Relaxed point defects in DyAl3C3 (P63/mmc)

Each is one defect in a periodic cell, named by the atoms that it adds and removes. Nearby atoms may have rearranged, and its site needn't be the most stable one. Unless it was free, the lattice is the bulk crystal's, which may come from another functional.

C in place of one Al atom (Al53C55Dy18, charge +1), loosely relaxed in r2SCAN:
126
Lattice="10.2571 0 0 5.1285 8.8829 0 0 0 17.2674" pbc="T T T"
Dy 3.424 0 0.006
Dy 6.835 0.002 0.009
Dy 5.133 2.962 0
Dy 3.422 5.926 -0.002
Dy 6.838 5.923 0
Dy 10.256 5.927 0.005
C 10.26 1.978 1.427
C 5.132 4.938 1.599
C 10.262 7.9 1.61
C 3.404 1.974 1.663
C 6.861 1.972 1.672
C 8.564 4.926 1.652
C 11.956 4.924 1.673
C 6.838 7.92 1.682
C 13.682 7.919 1.664
Al 1.641 1.041 2.274
Al 5.13 0.991 2.331
Al 8.624 1.031 2.276
Al 10.255 3.868 2.274
Al 3.432 3.953 2.32
Al 6.839 3.959 2.32
Al 5.126 6.903 2.317
Al 8.557 6.907 2.328
Al 11.97 6.914 2.33
C 5.136 1 4.316
C 1.354 1.208 4.315
C 8.914 1.204 4.315
Al 3.358 2.019 4.321
Al 6.907 2.018 4.303
C 10.262 1.979 4.316
C 10.267 3.534 4.315
C 3.443 3.965 4.315
C 6.829 3.965 4.317
Al 5.134 4.94 4.327
Al 8.55 4.867 4.337
Al 11.973 4.863 4.291
C 5.136 6.896 4.315
C 8.551 6.914 4.316
C 11.979 6.912 4.316
Al 6.778 7.934 4.266
Al 10.263 7.902 4.327
Al 13.745 7.935 4.318
Al 5.134 0.995 6.302
Al 3.423 3.956 6.311
Al 6.837 3.951 6.313
Al 5.139 6.913 6.311
Al 8.543 6.917 6.303
Al 11.972 6.908 6.302
Al 1.64 1.026 6.354
Al 8.622 1.033 6.355
Al 10.266 3.866 6.355
C 3.403 1.972 6.965
C 6.861 1.972 6.974
C 5.132 4.939 7.024
C 8.567 4.925 6.962
C 11.957 4.924 6.976
C 6.838 7.918 6.989
C 10.261 7.901 7.017
C 13.685 7.919 6.966
C 10.261 1.977 7.203
Dy 5.13 2.962 8.632
Dy 6.838 5.925 8.63
Dy 10.257 5.922 8.624
Dy 13.676 5.924 8.63
Dy 8.546 8.882 8.624
Dy 11.966 8.881 8.621
Dy 10.258 0.009 8.665
Dy 8.557 2.957 8.664
Dy 11.959 2.958 8.66
C 5.122 0.982 10.229
C 3.417 3.946 10.239
C 6.828 3.945 10.237
C 5.121 6.899 10.238
C 8.541 6.903 10.229
C 11.96 6.904 10.227
C 1.71 0.979 10.259
C 8.535 0.98 10.256
C 10.251 3.952 10.256
Al 5.123 4.931 10.949
Al 10.252 7.891 10.943
Al 3.418 1.968 10.951
Al 6.829 1.967 10.951
Al 10.252 1.972 10.956
Al 8.543 4.935 10.951
Al 11.961 4.936 10.951
Al 6.837 7.89 10.95
Al 13.665 7.891 10.95
Al 1.704 0.98 12.944
Al 5.121 0.981 12.943
Al 8.538 0.98 12.947
Al 3.413 3.943 12.947
Al 6.828 3.943 12.948
C 5.119 4.928 12.95
C 8.535 4.929 12.95
Al 5.121 6.901 12.945
Al 8.539 6.902 12.943
Al 11.959 6.902 12.947
C 6.829 7.885 12.95
C 10.247 7.888 12.95
C 13.665 7.885 12.95
C 3.413 1.967 12.95
C 6.825 1.967 12.95
C 10.247 1.966 12.95
Al 10.249 3.945 12.952
C 11.96 4.93 12.951
Al 3.417 1.967 14.95
Al 6.828 1.966 14.949
Al 10.253 1.97 14.944
Al 5.123 4.931 14.949
Al 8.542 4.937 14.949
Al 11.961 4.936 14.95
Al 6.838 7.89 14.948
Al 13.665 7.89 14.949
Al 10.251 7.892 14.956
C 1.71 0.978 15.649
C 8.536 0.978 15.646
C 10.251 3.951 15.645
C 5.122 0.982 15.676
C 3.418 3.946 15.664
C 6.827 3.946 15.663
C 5.122 6.9 15.664
C 8.541 6.905 15.676
C 11.96 6.905 15.674
Dy 10.254 0.007 17.232
Dy 8.55 2.956 17.234
Dy 11.963 2.958 17.237

Dy in place of one C atom (Al54C53Dy19, charge +1), loosely relaxed in r2SCAN:
126
Lattice="10.2571 0 0 5.1285 8.8829 0 0 0 17.2674" pbc="T T T"
C 11.98 4.95 1.53
C 13.687 7.793 1.469
C 6.939 1.979 1.594
C 8.572 4.916 1.614
C 6.804 7.852 1.622
C 3.44 1.966 1.694
C 5.109 4.911 1.693
C 10.277 7.841 1.759
Al 1.76 0.928 2.283
Al 5.2 1.024 2.283
Al 3.356 3.974 2.312
Al 6.8 3.977 2.304
Al 5.098 6.917 2.294
Al 8.46 6.895 2.284
Al 12.115 6.866 2.271
Al 7.984 0.457 2.469
Dy 9.314 2.717 2.458
Al 10.367 5.08 2.649
Al 10.279 7.886 4.007
Al 3.463 1.956 4.103
Al 5.134 4.915 4.132
Al 6.845 7.863 4.237
C 1.768 0.955 4.309
C 5.167 0.966 4.294
C 8.608 1 4.273
C 3.454 3.915 4.322
C 6.86 3.937 4.313
C 10.275 3.959 4.317
C 5.151 6.882 4.31
C 8.582 6.895 4.296
C 11.982 6.881 4.295
Al 6.826 1.982 4.579
Al 12.065 4.907 4.687
Al 8.5 4.954 4.661
Al 13.723 7.835 4.651
Al 10.387 1.908 4.791
Al 1.882 0.905 6.331
Al 5.091 0.917 6.304
Al 8.531 0.975 6.347
Al 3.538 3.858 6.318
Al 6.78 3.961 6.337
Al 5.227 6.832 6.31
Al 8.602 6.993 6.318
Al 11.882 6.956 6.323
Al 10.264 3.986 6.37
C 10.294 1.96 6.845
C 13.686 7.88 6.846
C 6.837 1.955 6.878
C 8.545 4.947 6.878
C 11.997 4.929 6.87
C 6.883 7.871 7.039
C 3.468 1.932 7.089
C 5.154 4.91 7.089
C 10.259 7.895 7.114
Dy 1.744 2.954 8.643
Dy 3.442 5.913 8.618
Dy 5.162 8.876 8.628
Dy 5.144 2.95 8.667
Dy 8.563 2.959 8.654
Dy 6.865 5.925 8.656
Dy 10.273 5.93 8.679
Dy 8.581 8.882 8.703
Dy 11.974 8.881 8.661
C 8.562 0.98 10.129
C 3.418 3.943 10.148
C 10.263 3.927 10.135
C 5.127 6.906 10.14
C 11.983 6.893 10.133
C 1.694 0.987 10.156
C 6.863 3.925 10.151
C 5.148 0.975 10.312
C 8.559 6.884 10.314
Al 3.375 1.999 10.946
Al 6.899 1.989 10.942
Al 5.138 4.93 10.941
Al 8.558 4.862 10.944
Al 11.978 4.93 10.947
Al 6.789 7.919 10.942
Al 10.33 7.853 10.947
Al 13.683 7.885 10.942
Al 10.26 1.964 10.95
Al 5.128 0.977 12.728
Al 8.549 6.905 12.709
C 3.419 1.966 12.92
C 6.838 1.963 12.91
C 10.258 1.965 12.933
C 5.129 4.929 12.917
C 8.55 4.93 12.913
C 11.969 4.924 12.922
C 6.842 7.89 12.92
C 10.256 7.885 12.917
C 13.68 7.886 12.92
Al 1.714 0.982 13.085
Al 8.553 0.982 13.12
Al 3.424 3.942 13.066
Al 6.844 3.944 13.106
Al 10.26 3.942 13.113
Al 5.139 6.906 13.069
Al 11.968 6.903 13.146
Al 3.46 1.941 14.925
Al 6.732 1.913 14.879
Al 10.281 1.964 14.948
Al 5.127 4.931 14.926
Al 11.974 4.915 14.928
Al 8.551 5.04 14.888
Al 6.891 7.873 14.927
Al 10.181 7.918 14.902
Al 13.693 7.882 14.923
C 8.526 0.983 15.503
C 6.842 3.946 15.475
C 10.247 3.971 15.504
C 11.961 6.91 15.494
C 1.737 0.982 15.557
C 3.435 3.935 15.55
C 5.156 6.914 15.552
C 5.113 0.976 15.671
C 8.549 6.929 15.689
Dy 8.418 2.988 16.948
Dy 11.954 8.849 17.14
Dy 3.419 0.005 17.246
Dy 1.725 2.975 17.228
Dy 3.428 5.9 17.186
Dy 6.825 5.935 17.243
Dy 10.265 5.9 17.17
Dy 15.365 8.865 17.215
Dy 5.093 2.955 17.257

Dy in place of one C atom (Al54C53Dy19, charge +3), relaxed in r2SCAN:
126
Lattice="10.2571 0 0 5.1285 8.8829 0 0 0 17.2674" pbc="T T T"
Dy 3.437 0.027 0.042
Dy 1.768 2.988 0.001
Dy 0.04 0.025 0.066
Dy 5.155 2.995 0.059
Dy 8.59 2.983 0.062
Dy 3.465 5.929 0.065
Dy 6.867 5.938 0.056
Dy 10.288 5.927 0.052
C 3.459 2.004 1.549
C 12.008 4.949 1.549
C 6.876 2.001 1.572
C 10.304 2.005 1.553
C 10.302 7.914 1.644
C 5.154 4.946 1.688
C 8.605 4.949 1.69
C 6.884 7.929 1.705
C 13.716 7.91 1.652
Al 5.163 1.028 2.322
Al 8.583 1.029 2.32
Al 1.753 1.065 2.332
Al 3.407 3.939 2.336
Al 6.88 3.935 2.325
Al 10.347 3.945 2.335
Al 5.159 6.938 2.323
Al 8.606 6.94 2.321
Al 12.002 6.904 2.321
Al 5.164 4.955 4.141
Al 8.587 4.957 4.147
Al 6.878 7.916 4.133
Al 10.295 7.915 4.22
Al 13.713 7.913 4.201
C 1.751 1.008 4.318
C 5.172 1.008 4.309
C 8.582 1.008 4.308
C 3.46 3.97 4.321
C 6.876 3.973 4.319
C 10.297 3.971 4.318
C 5.169 6.929 4.319
C 8.587 6.931 4.315
C 12.006 6.934 4.309
Al 6.874 1.997 4.358
Al 3.46 1.992 4.472
Al 10.293 1.992 4.469
Al 12.005 4.96 4.476
Al 1.744 0.928 6.295
Al 5.18 0.975 6.297
Al 8.559 0.966 6.297
Al 3.509 3.997 6.3
Al 6.868 4.009 6.309
Al 10.23 4 6.294
Al 5.181 6.913 6.306
Al 8.564 6.917 6.299
Al 12.005 6.967 6.292
C 3.472 1.979 6.94
C 10.275 1.978 6.932
C 12.001 4.974 6.937
C 6.868 1.982 7.017
C 5.177 4.963 7.124
C 8.564 4.97 7.1
C 6.878 7.887 7.104
C 10.297 7.914 7.062
C 13.701 7.911 7.072
Dy 1.731 2.966 8.468
Dy 0.015 0.01 8.583
Dy 3.434 0.018 8.588
Dy 6.849 0.002 8.575
Dy 5.147 2.968 8.595
Dy 8.57 2.958 8.578
Dy 3.434 5.925 8.599
Dy 10.289 5.913 8.579
Dy 6.862 5.928 8.668
C 1.764 1.01 10.072
C 3.426 3.945 10.101
C 10.308 3.966 10.061
C 8.633 1.034 10.299
C 5.126 0.993 10.37
C 6.858 3.924 10.384
C 5.122 6.933 10.386
C 8.553 6.906 10.427
C 11.972 6.896 10.371
Al 10.433 2.067 10.759
Al 6.872 1.943 10.913
Al 3.31 2.073 10.889
Al 11.99 4.769 10.898
Al 5.066 4.897 10.938
Al 8.66 4.863 10.941
Al 10.262 7.892 10.887
Al 13.671 7.937 10.912
Al 6.836 8.006 10.936
Al 4.964 1.048 12.531
Al 11.948 6.731 12.524
Al 6.823 3.943 12.686
Al 5.118 6.901 12.688
Al 8.532 6.901 12.69
Dy 8.924 1.212 12.897
C 3.358 2.026 12.915
C 5.148 4.946 12.943
C 8.583 4.854 12.948
C 11.987 4.854 12.918
C 6.788 7.974 12.945
C 6.704 1.891 12.984
C 13.543 7.826 12.983
C 10.32 7.926 12.968
Al 1.678 1.095 13.108
Al 3.458 3.967 13.214
Al 10.329 3.931 13.274
Al 11.906 8.84 13.941
Al 3.526 1.937 14.927
Al 12.025 5.059 14.935
Al 6.818 2.202 14.991
Al 5.222 4.99 14.951
Al 8.498 4.966 14.955
Al 10.057 7.775 14.997
Al 13.868 7.769 14.993
Al 6.842 7.87 14.953
Al 10.368 2.008 15.144
C 8.594 1.004 15.547
C 3.476 3.979 15.522
C 10.3 4.029 15.549
C 5.226 0.935 15.624
C 11.977 7.021 15.624
C 1.798 0.978 15.653
C 8.498 6.883 15.74
C 6.861 4.014 15.759
C 5.199 6.903 15.76
Dy 6.859 0.016 17.229

Dy in place of one C atom (Al54C53Dy19, charge +5), loosely relaxed in r2SCAN:
126
Lattice="10.2571 0 0 5.1285 8.8829 0 0 0 17.2674" pbc="T T T"
Dy 10.262 5.908 0.008
Dy 5.13 2.942 0.072
C 6.786 7.883 1.469
C 13.727 7.88 1.481
C 8.584 4.978 1.62
C 11.909 4.974 1.647
C 10.261 7.811 1.617
C 3.389 1.952 1.701
C 6.884 1.959 1.698
C 5.127 4.92 1.708
Dy 10.226 3.371 2.242
Al 1.789 0.796 2.329
Al 5.139 0.85 2.342
Al 8.476 0.789 2.326
Al 3.329 3.988 2.343
Al 6.919 3.987 2.338
Al 5.128 6.952 2.307
Al 8.364 6.999 2.262
Al 12.157 6.994 2.262
Al 10.267 5.844 3.243
Al 3.433 1.969 4.106
Al 6.838 1.971 4.118
Al 5.131 4.915 4.081
C 1.722 0.97 4.308
C 5.137 1.007 4.331
C 8.556 0.973 4.306
C 3.462 3.912 4.346
C 6.807 3.916 4.343
C 8.646 6.832 4.282
C 11.885 6.832 4.283
C 5.135 6.881 4.308
C 10.26 4.033 4.406
Al 6.839 7.851 4.572
Al 13.684 7.853 4.57
Al 12.087 4.85 4.723
Al 8.435 4.854 4.725
Al 10.264 7.994 4.685
Al 10.266 1.911 4.753
Al 1.836 0.986 6.33
Al 8.432 0.988 6.327
Al 5.133 1.094 6.342
Al 6.714 3.862 6.348
Al 5.13 6.784 6.306
Al 3.55 3.858 6.351
Al 10.262 3.975 6.415
Al 8.57 6.886 6.37
Al 11.956 6.884 6.372
C 10.259 1.961 6.872
C 8.513 4.908 6.925
C 12.004 4.907 6.927
C 6.858 7.858 6.87
C 10.26 7.898 6.897
C 13.663 7.862 6.864
C 3.446 1.957 7.136
C 6.819 1.962 7.126
C 5.133 4.892 7.144
Dy 8.538 2.937 8.644
Dy 6.832 5.896 8.642
Dy 5.134 8.858 8.578
Dy 1.733 2.94 8.654
Dy 5.134 2.939 8.72
Dy 3.433 5.891 8.656
Dy 10.259 5.903 8.708
Dy 8.567 8.873 8.664
Dy 11.959 8.872 8.663
C 1.691 0.946 10.119
C 8.555 0.945 10.123
C 5.122 6.893 10.182
C 8.547 6.876 10.239
C 11.96 6.878 10.2
C 5.126 0.94 10.302
C 3.402 3.925 10.277
C 6.845 3.923 10.26
C 10.252 3.922 10.259
Al 3.362 1.927 10.939
Al 6.89 1.935 10.938
Al 10.254 1.887 10.924
Al 5.134 4.932 10.94
Al 8.529 4.908 10.935
Al 11.968 4.926 10.939
Al 10.266 7.841 10.942
Al 6.813 7.898 10.926
Al 13.682 7.892 10.929
Al 5.124 0.949 12.727
Al 3.41 3.917 12.806
Al 10.251 3.909 12.771
Al 8.543 6.881 12.843
C 3.415 1.939 12.915
C 6.828 1.938 12.913
C 10.25 1.937 12.913
Al 6.837 3.915 12.851
C 5.12 4.905 12.928
C 8.546 4.902 12.925
C 11.953 4.902 12.927
Al 5.123 6.884 12.93
Al 11.96 6.881 12.933
C 6.83 7.866 12.915
C 10.249 7.862 12.925
C 13.668 7.866 12.916
Al 1.707 0.958 13.09
Al 8.539 0.959 13.08
Al 3.506 1.94 14.886
Al 6.742 1.939 14.885
Al 10.25 1.988 14.896
Al 5.122 4.878 14.911
Al 8.561 4.941 14.898
Al 11.948 4.925 14.901
Al 6.86 7.821 14.9
Al 13.66 7.832 14.901
Al 10.242 7.866 14.907
C 8.522 0.965 15.55
C 1.72 0.964 15.551
C 5.123 6.872 15.646
C 11.965 6.875 15.63
C 5.122 0.957 15.705
C 3.424 3.905 15.686
C 6.818 3.904 15.66
C 10.25 3.896 15.717
C 8.54 6.877 15.664
Dy 1.825 2.942 17.035
Dy 8.432 2.948 17.031
Dy 5.141 8.839 17.126
Dy 3.441 5.903 17.21
Dy 6.832 5.902 17.225
Dy 8.564 8.855 17.177
Dy 11.965 8.853 17.171

Dy in place of one C atom (Al54C53Dy19, charge +2, atomic moments summing to 0.7 μB), loosely relaxed in r2SCAN:
126
Lattice="10.2571 0 0 5.1285 8.8829 0 0 0 17.2674" pbc="T T T"
C 11.972 4.964 1.528
C 13.687 7.798 1.466
C 6.937 1.984 1.584
C 8.57 4.928 1.605
C 6.804 7.861 1.6
C 3.452 1.969 1.682
C 5.107 4.921 1.671
C 10.28 7.845 1.76
Al 1.771 0.924 2.292
Al 5.204 1.026 2.293
Al 3.355 3.977 2.318
Al 6.792 3.984 2.308
Al 5.103 6.926 2.302
Al 8.448 6.908 2.289
Al 12.124 6.875 2.278
Al 7.998 0.47 2.46
Dy 9.314 2.744 2.469
Al 10.368 5.111 2.671
Al 10.28 7.89 4.017
Al 3.465 1.958 4.119
Al 5.136 4.92 4.158
C 1.772 0.956 4.313
C 5.168 0.968 4.298
C 8.608 1.004 4.271
C 3.456 3.918 4.323
C 6.861 3.938 4.313
C 10.276 3.961 4.319
C 5.151 6.886 4.313
C 8.585 6.894 4.298
C 11.978 6.876 4.296
Al 6.848 7.865 4.29
Al 6.826 1.982 4.587
Al 12.068 4.905 4.698
Al 8.499 4.955 4.674
Al 13.721 7.839 4.651
Al 10.389 1.905 4.793
Al 1.885 0.912 6.336
Al 5.093 0.917 6.307
Al 8.533 0.975 6.348
Al 3.539 3.856 6.321
Al 6.78 3.959 6.34
Al 5.219 6.833 6.314
Al 8.609 6.992 6.323
Al 11.883 6.955 6.325
Al 10.266 3.984 6.374
C 10.295 1.958 6.848
C 13.685 7.88 6.849
C 6.838 1.955 6.88
C 8.545 4.947 6.881
C 11.999 4.927 6.874
C 6.883 7.872 7.027
C 3.471 1.933 7.093
C 5.153 4.909 7.087
C 10.261 7.896 7.115
Dy 1.744 2.953 8.644
Dy 3.442 5.909 8.618
Dy 5.162 8.873 8.627
Dy 5.145 2.949 8.667
Dy 8.562 2.957 8.653
Dy 6.864 5.922 8.653
Dy 10.272 5.928 8.677
Dy 8.582 8.879 8.701
Dy 11.974 8.879 8.658
C 8.562 0.978 10.134
C 10.263 3.924 10.138
C 5.127 6.904 10.148
C 11.983 6.891 10.136
C 1.694 0.984 10.161
C 3.418 3.94 10.161
C 6.862 3.924 10.155
C 5.146 0.973 10.317
C 8.559 6.882 10.314
Al 3.375 1.993 10.942
Al 6.898 1.988 10.938
Al 10.259 1.962 10.944
Al 5.141 4.927 10.937
Al 8.557 4.861 10.94
Al 11.974 4.929 10.944
Al 10.328 7.847 10.942
Al 6.792 7.915 10.938
Al 13.681 7.883 10.939
Al 5.128 0.973 12.7
Al 8.549 6.902 12.701
C 3.421 1.961 12.921
C 6.835 1.958 12.908
C 10.258 1.961 12.926
C 5.127 4.924 12.918
C 8.548 4.927 12.911
C 11.969 4.921 12.922
C 6.841 7.885 12.918
C 10.256 7.883 12.915
C 13.679 7.882 12.918
Al 3.422 3.936 13.018
Al 5.136 6.902 13.034
Al 1.714 0.977 13.057
Al 8.551 0.978 13.088
Al 6.844 3.938 13.082
Al 10.259 3.939 13.094
Al 11.966 6.9 13.121
Al 3.459 1.941 14.922
Al 6.73 1.91 14.873
Al 10.279 1.956 14.928
Al 5.121 4.926 14.921
Al 11.982 4.915 14.924
Al 8.548 5.036 14.88
Al 6.881 7.869 14.92
Al 10.186 7.915 14.899
Al 13.695 7.878 14.915
C 8.527 0.979 15.518
C 6.838 3.938 15.492
C 10.246 3.96 15.512
C 11.965 6.906 15.514
C 1.728 0.976 15.571
C 3.435 3.926 15.594
C 5.15 6.907 15.577
C 5.112 0.969 15.693
C 8.543 6.921 15.692
Dy 8.419 2.996 16.934
Dy 11.961 8.854 17.134
Dy 3.415 0.009 17.243
Dy 11.968 2.977 17.212
Dy 3.433 5.902 17.193
Dy 6.829 5.943 17.246
Dy 10.267 5.905 17.174
Dy 15.369 8.871 17.216
Dy 5.09 2.957 17.258

Dy in place of one C atom (Al54C53Dy19, charge +4, atomic moments summing to 0.6 μB), loosely relaxed in r2SCAN:
126
Lattice="10.2571 0 0 5.1285 8.8829 0 0 0 17.2674" pbc="T T T"
Dy 3.437 0.024 0.047
Dy 1.781 2.997 0.004
Dy 0.038 0.011 0.075
Dy 5.157 2.993 0.056
Dy 8.578 2.987 0.069
Dy 3.465 5.928 0.062
Dy 6.865 5.933 0.061
Dy 10.288 5.924 0.052
C 3.456 2.005 1.544
C 10.306 2.006 1.534
C 12.009 4.95 1.542
C 6.88 2.003 1.565
C 10.302 7.917 1.625
C 13.721 7.916 1.637
C 5.153 4.945 1.69
C 8.604 4.947 1.681
C 6.881 7.934 1.69
Al 5.165 1.03 2.322
Al 8.585 1.032 2.324
Al 1.749 1.069 2.334
Al 3.411 3.942 2.34
Al 6.877 3.934 2.33
Al 10.347 3.94 2.334
Al 5.157 6.935 2.327
Al 8.604 6.94 2.32
Al 12.005 6.905 2.319
Al 5.164 4.955 4.147
Al 8.587 4.957 4.148
Al 6.877 7.918 4.14
Al 10.294 7.916 4.225
Al 13.713 7.916 4.217
C 1.749 1.01 4.317
C 5.17 1.008 4.309
C 8.584 1.01 4.308
C 3.459 3.971 4.321
C 6.877 3.973 4.32
C 10.297 3.971 4.317
C 5.169 6.931 4.319
C 8.587 6.932 4.314
C 12.005 6.935 4.307
Al 6.874 1.997 4.372
Al 3.458 1.993 4.465
Al 10.292 1.993 4.478
Al 12.003 4.96 4.472
Al 1.744 0.931 6.293
Al 5.177 0.977 6.298
Al 8.562 0.969 6.296
Al 3.512 3.999 6.299
Al 6.864 4.012 6.307
Al 10.229 4.001 6.293
Al 5.179 6.91 6.304
Al 8.562 6.918 6.301
Al 12.004 6.965 6.293
C 3.469 1.978 6.946
C 10.276 1.98 6.933
C 11.998 4.975 6.944
C 6.869 1.982 7.012
C 5.176 4.964 7.122
C 8.564 4.97 7.109
C 6.876 7.892 7.111
C 10.296 7.917 7.072
C 13.701 7.914 7.071
Dy 1.744 2.975 8.457
Dy 3.434 0.017 8.589
Dy 6.851 0.005 8.569
Dy 5.144 2.967 8.602
Dy 8.558 2.964 8.566
Dy 3.434 5.926 8.604
Dy 10.287 5.919 8.581
Dy 5.144 8.882 8.572
Dy 6.861 5.93 8.672
C 1.75 1.016 10.097
C 3.425 3.945 10.099
C 10.306 3.957 10.079
C 8.631 1.034 10.314
C 5.121 0.996 10.37
C 6.855 3.924 10.379
C 5.12 6.931 10.382
C 8.554 6.909 10.423
C 11.972 6.893 10.369
Al 10.425 2.067 10.729
Al 6.867 1.946 10.91
Al 3.307 2.076 10.896
Al 11.994 4.769 10.899
Al 5.064 4.896 10.939
Al 8.652 4.863 10.941
Al 10.264 7.895 10.886
Al 13.67 7.932 10.909
Al 6.831 8.004 10.94
Al 4.969 1.047 12.529
Al 11.948 6.734 12.522
Al 6.822 3.942 12.689
Al 5.117 6.896 12.689
Al 8.536 6.9 12.685
Dy 8.922 1.209 12.882
C 3.367 2.026 12.919
C 5.148 4.944 12.943
C 8.576 4.862 12.948
C 11.991 4.859 12.918
C 6.793 7.954 12.948
C 6.712 1.887 12.984
C 13.543 7.831 12.982
C 10.321 7.926 12.969
Al 1.725 1.055 13.169
Al 3.459 3.967 13.208
Al 10.324 3.964 13.275
Al 11.903 8.838 13.945
Al 3.541 1.948 14.931
Al 12.033 5.061 14.934
Al 6.819 2.2 14.99
Al 5.221 4.987 14.951
Al 8.489 4.968 14.953
Al 6.84 7.849 14.954
Al 10.054 7.773 14.997
Al 13.868 7.766 14.991
Al 10.366 2.014 15.135
C 8.591 1.003 15.529
C 3.477 3.98 15.53
C 10.3 4.017 15.532
C 5.226 0.933 15.63
C 1.793 0.983 15.603
C 11.977 7.017 15.627
C 8.499 6.88 15.748
C 6.86 4.012 15.764
C 5.196 6.897 15.769
Dy 6.864 0.014 17.234

Dy in place of one C atom (Al54C53Dy19, charge +6, atomic moments summing to 0.6 μB), loosely relaxed in r2SCAN:
126
Lattice="10.2571 0 0 5.1285 8.8829 0 0 0 17.2674" pbc="T T T"
Dy 5.13 2.955 0.037
Dy 10.261 5.91 0.007
C 6.876 1.973 1.548
C 6.791 7.912 1.492
C 13.721 7.907 1.503
C 3.405 1.965 1.558
C 5.13 4.92 1.723
C 11.896 4.945 1.66
C 8.605 4.957 1.655
C 10.26 7.819 1.759
Dy 10.206 3.303 2.224
Al 5.136 0.983 2.349
Al 5.129 6.976 2.323
Al 8.357 6.986 2.28
Al 12.163 6.975 2.278
Al 2.01 0.774 2.398
Al 8.252 0.765 2.396
Al 3.33 3.919 2.361
Al 6.92 3.92 2.358
Al 10.265 5.747 3.165
Al 5.131 4.919 4.047
C 1.734 0.968 4.319
C 5.139 1.02 4.343
C 8.549 0.972 4.313
C 8.64 6.822 4.284
C 11.89 6.819 4.285
C 5.135 6.88 4.317
Al 10.264 7.994 4.325
C 3.464 3.924 4.358
C 6.804 3.927 4.357
C 10.26 4.004 4.387
Al 3.444 1.985 4.505
Al 6.829 1.987 4.525
Al 6.837 7.836 4.587
Al 13.686 7.836 4.583
Al 10.269 1.906 4.748
Al 8.44 4.856 4.723
Al 12.08 4.851 4.724
Al 5.131 6.781 6.313
Al 1.782 0.95 6.36
Al 5.133 0.95 6.357
Al 8.493 0.95 6.357
Al 3.547 3.922 6.367
Al 6.714 3.929 6.364
Al 10.261 3.968 6.409
Al 8.622 6.912 6.353
Al 11.903 6.911 6.354
C 10.262 1.945 6.864
C 8.522 4.918 6.922
C 11.994 4.915 6.924
C 6.862 7.847 6.871
C 13.657 7.852 6.866
C 3.441 1.945 6.986
C 6.826 1.945 6.969
C 10.259 7.878 7.048
C 5.131 4.911 7.17
Dy 8.54 2.942 8.642
Dy 6.842 5.903 8.644
Dy 5.135 8.851 8.613
Dy 1.73 2.943 8.651
Dy 5.134 2.934 8.695
Dy 3.431 5.902 8.659
Dy 10.263 5.908 8.7
Dy 8.569 8.866 8.672
Dy 11.959 8.865 8.669
C 1.691 0.956 10.134
C 8.554 0.955 10.123
C 3.407 3.915 10.199
C 6.843 3.914 10.177
C 10.252 3.91 10.231
C 5.123 6.891 10.23
C 11.962 6.881 10.234
C 5.125 0.953 10.284
C 8.543 6.878 10.254
Al 10.248 1.903 10.922
Al 3.37 1.954 10.932
Al 6.886 1.96 10.934
Al 5.136 4.891 10.934
Al 8.517 4.889 10.929
Al 11.982 4.9 10.931
Al 6.826 7.903 10.922
Al 10.259 7.854 10.934
Al 13.674 7.907 10.926
Al 5.125 0.953 12.727
Al 10.25 3.913 12.794
Al 5.123 6.888 12.806
Al 8.543 6.885 12.793
Al 11.961 6.885 12.837
C 3.414 1.942 12.906
C 6.829 1.943 12.905
C 10.25 1.941 12.909
Al 3.41 3.921 12.931
C 5.121 4.911 12.922
C 8.546 4.907 12.915
C 11.953 4.906 12.915
C 6.83 7.867 12.912
C 10.249 7.865 12.915
C 13.67 7.867 12.913
Al 1.704 0.959 13.024
Al 6.839 3.921 12.994
Al 8.541 0.96 13.063
Al 3.498 1.918 14.871
Al 6.738 1.913 14.868
Al 10.261 1.981 14.889
Al 5.117 4.933 14.905
Al 8.578 4.977 14.886
Al 11.935 4.963 14.889
Al 6.852 7.825 14.893
Al 13.663 7.82 14.892
Al 10.247 7.857 14.894
C 1.717 0.965 15.579
C 8.523 0.964 15.552
C 3.418 3.922 15.618
C 6.825 3.922 15.585
C 5.121 0.95 15.686
C 10.25 3.911 15.696
C 5.124 6.887 15.703
C 8.542 6.88 15.681
C 11.963 6.877 15.665
Dy 1.838 2.967 17.006
Dy 8.419 2.961 16.982
Dy 5.135 8.844 17.129
Dy 11.966 8.864 17.15
Dy 3.433 5.906 17.232
Dy 6.831 5.906 17.238
Dy 8.559 8.867 17.157
